Relaxed surfaces of BaTeO4 (P21/c)

Miller indices refer to the conventional cell with roughly a = 5.9 Å, b = 5.0 Å, c = 14.5 Å, beta = 111.3°. A slab's termination, or an adsorbate's site, needn't be the most stable one. Unless it was free, the lattice is the bulk crystal's, which may come from another functional.

A (001) slab (4 Ba, 16 O and 4 Te atoms), relaxed in r2SCAN:
24
Lattice="5.045 0 0 0 5.9566 0 0 0 27.2538" pbc="T T F"
O 0.626 3.6 7.875
Ba 4.225 5.743 8.294
O 1.793 1.11 8.486
Te 1.27 2.682 9.326
O 2.906 3.768 9.466
O 4.693 1.731 9.995
O 0.323 4.077 10.52
O 2.125 2.065 11.064
Te 3.774 3.106 11.167
O 3.245 4.588 12.167
Ba 0.892 0.049 12.423
O 4.415 2.201 12.641
O 1.893 1.182 14.613
Ba 3.414 3.335 14.83
O 0.722 4.752 15.087
Te 1.251 0.278 16.087
O 4.648 1.319 16.189
O 2.845 5.263 16.734
O 2.171 1.653 17.259
O 0.384 5.572 17.788
Te 3.793 0.702 17.928
O 4.315 2.274 18.768
Ba 1.703 3.597 18.96
O 3.149 5.74 19.379

A (110) slab (12 Ba, 48 O and 12 Te atoms), relaxed in r2SCAN:
72
Lattice="7.806 0 0 3.8789 13.9423 0 0 0 25.9749" pbc="T T F"
O 4.197 9.951 7.8
O 7.894 0.698 7.932
O 5.076 0.218 8.238
O 6.294 7.985 8.176
O 5.4 2.904 8.31
O 1.732 5.437 8.381
Te 6.52 1.525 8.807
Ba 2.445 2.715 8.808
Te 4.629 8.49 8.803
O 2.663 8.094 9.04
Ba 8.232 9.634 9.116
O 7.126 12.186 9.242
O 4.477 6.522 9.275
Ba 6.768 5.21 9.378
Ba 4.504 12.109 9.532
O 7.661 2.695 9.768
Te 2.605 6.235 9.803
O 9.733 11.795 9.799
Te 8.536 13.202 9.878
O 3.459 0.813 10.35
O 6.227 0.5 10.422
O 5.103 9.332 10.368
O 3.058 4.577 10.518
O 8.641 6.691 10.577
O 3.059 7.067 11.613
O 8.791 9.189 11.585
O 8.26 13.003 11.82
O 5.522 13.297 11.92
O 6.371 4.777 12.082
Te 3.202 0.605 12.313
O 2.043 2.045 12.328
Te 9.093 7.533 12.349
Ba 7.224 1.989 12.485
O 7.2 7.346 12.87
Ba 4.821 8.825 12.941
O 4.615 1.603 12.979
Ba 3.603 4.199 13.034
O 3.809 11.421 12.996
O 9.03 5.678 13.105
Ba 9.007 11.035 13.49
Te 7.138 5.491 13.626
O 6.381 10.978 13.647
Te 5.222 12.419 13.662
O 9.859 8.246 13.893
O 6.781 13.67 14.055
O 0.165 0.021 14.155
O 7.439 3.835 14.39
O 5.365 5.957 14.362
O 7.589 6.333 15.398
O 5.366 8.447 15.457
O 3.321 3.692 15.607
O 4.965 12.211 15.625
O 10.003 12.524 15.553
Te 11.573 13.764 16.097
O 6.497 1.229 16.176
Te 5.819 6.789 16.172
O 8.569 10.328 16.207
Ba 3.92 0.915 16.443
Ba 9.462 7.814 16.597
O 1.298 0.838 16.733
O 3.948 6.502 16.7
Ba 7.998 3.39 16.859
O 5.761 4.93 16.935
Te 3.795 4.534 17.172
Ba 5.98 10.309 17.167
Te 9.71 11.499 17.167
O 6.692 7.587 17.594
O 3.024 10.119 17.664
O 11.155 12.805 17.737
O 2.13 5.039 17.798
O 8.337 12.326 18.043
O 4.227 3.072 18.175

A (11-1) slab (12 Ba, 48 O and 12 Te atoms), relaxed in r2SCAN:
72
Lattice="7.806 0 0 0.6183 13.5499 0 0 0 27.6003" pbc="T T F"
O 1.001 8.9 7.967
O 4.063 11.51 8.569
O 6.925 13.462 8.737
O 3.03 6.993 8.764
O 3.658 0.656 9.11
Te 1.398 7.689 9.277
Ba 4.949 8.862 9.322
Ba 1.171 11.32 9.302
Te 5.427 12.537 9.28
O 6.298 4.724 9.585
O 7.245 7.43 9.607
O 6.42 11.023 9.745
O 1.221 5.93 10.271
Ba 7.112 2.131 10.547
O 1.983 2.393 10.584
Ba 3.554 4.676 10.606
O 1.942 8.885 10.574
Te 7.139 5.812 10.815
Te 3.181 1.032 10.943
O 2.29 13.227 10.859
O 5.097 13.001 11.116
O 4.543 2.213 11.442
O 5.379 6.496 11.415
O 5.553 9.146 11.789
O 7.481 4.39 11.949
O 0.59 11.644 12.304
O 7.61 7.091 12.356
O 2.835 0.605 12.842
Te 1.988 12.782 12.776
O 0.133 0.817 12.876
Te 5.845 7.74 12.942
O 3.169 11.388 13.018
Ba 1.569 9.135 13.184
Ba 5.777 11.395 13.153
O 3.115 5.016 13.34
O 3.945 7.705 13.474
O 5.764 6.142 14.126
O 6.595 8.832 14.26
Ba 3.932 2.452 14.447
Ba 0.334 4.713 14.416
O 6.54 2.46 14.582
Te 3.864 6.108 14.658
O 1.77 13.03 14.724
Te 7.722 1.065 14.824
O 6.874 13.242 14.759
O 2.099 6.757 15.244
O 1.313 2.204 15.296
O 2.228 9.457 15.651
O 4.156 4.701 15.811
O 4.33 7.351 16.185
O 5.166 11.634 16.158
O 4.612 0.847 16.484
O 7.419 0.62 16.741
Te 6.528 12.815 16.657
Te 2.57 8.035 16.786
O 7.767 4.963 17.027
Ba 6.155 9.171 16.995
O 7.726 11.454 17.017
Ba 2.597 11.716 17.053
O 0.683 7.917 17.329
O 3.29 2.825 17.856
O 2.464 6.417 17.993
O 3.412 9.123 18.015
Te 4.282 1.31 18.321
Ba 0.732 2.527 18.298
Ba 4.76 4.985 18.279
Te 0.506 6.159 18.323
O 6.051 13.192 18.491
O 6.679 6.855 18.836
O 2.784 0.386 18.863
O 5.646 2.337 19.032
O 0.902 4.948 19.634

A (10-2) slab (8 Ba, 32 O and 8 Te atoms), relaxed in r2SCAN:
48
Lattice="5.045 0 0 0 15.1366 0 0 0 24.72" pbc="T T F"
O 3.151 1.667 8.009
O 4.417 9.235 8.009
Ba 3.376 6.914 8.308
Ba 4.191 14.482 8.308
O 0.351 3.265 8.541
O 2.171 10.833 8.541
O 2.856 4.355 8.801
O 4.712 11.923 8.801
O 0.687 6.033 9.064
O 1.836 13.601 9.064
Te 3.766 2.659 9.421
Te 3.802 10.228 9.421
Te 1.222 4.419 9.891
Te 1.301 11.987 9.891
O 4.336 1.104 10.339
O 3.232 8.673 10.339
O 2.172 2.769 10.598
O 0.351 10.338 10.598
O 4.649 3.851 10.83
O 2.919 11.419 10.83
O 1.873 5.369 11.348
O 0.649 12.938 11.348
Ba 1.644 0.278 11.554
Ba 0.879 7.846 11.554
Ba 3.401 4.207 13.166
Ba 4.166 11.775 13.166
O 4.396 6.684 13.372
O 3.172 14.252 13.372
O 0.396 0.634 13.89
O 2.126 8.202 13.89
O 2.873 1.715 14.122
O 4.694 9.284 14.122
O 0.709 3.38 14.381
O 1.813 10.949 14.381
Te 3.823 0.066 14.829
Te 3.744 7.634 14.829
Te 1.279 1.825 15.299
Te 1.243 9.394 15.299
O 3.209 6.02 15.656
O 4.358 13.589 15.656
O 2.189 0.13 15.919
O 0.333 7.698 15.919
O 4.694 1.22 16.179
O 2.874 8.788 16.179
Ba 0.854 5.139 16.412
Ba 1.669 12.707 16.412
O 1.894 2.818 16.711
O 0.628 10.386 16.711
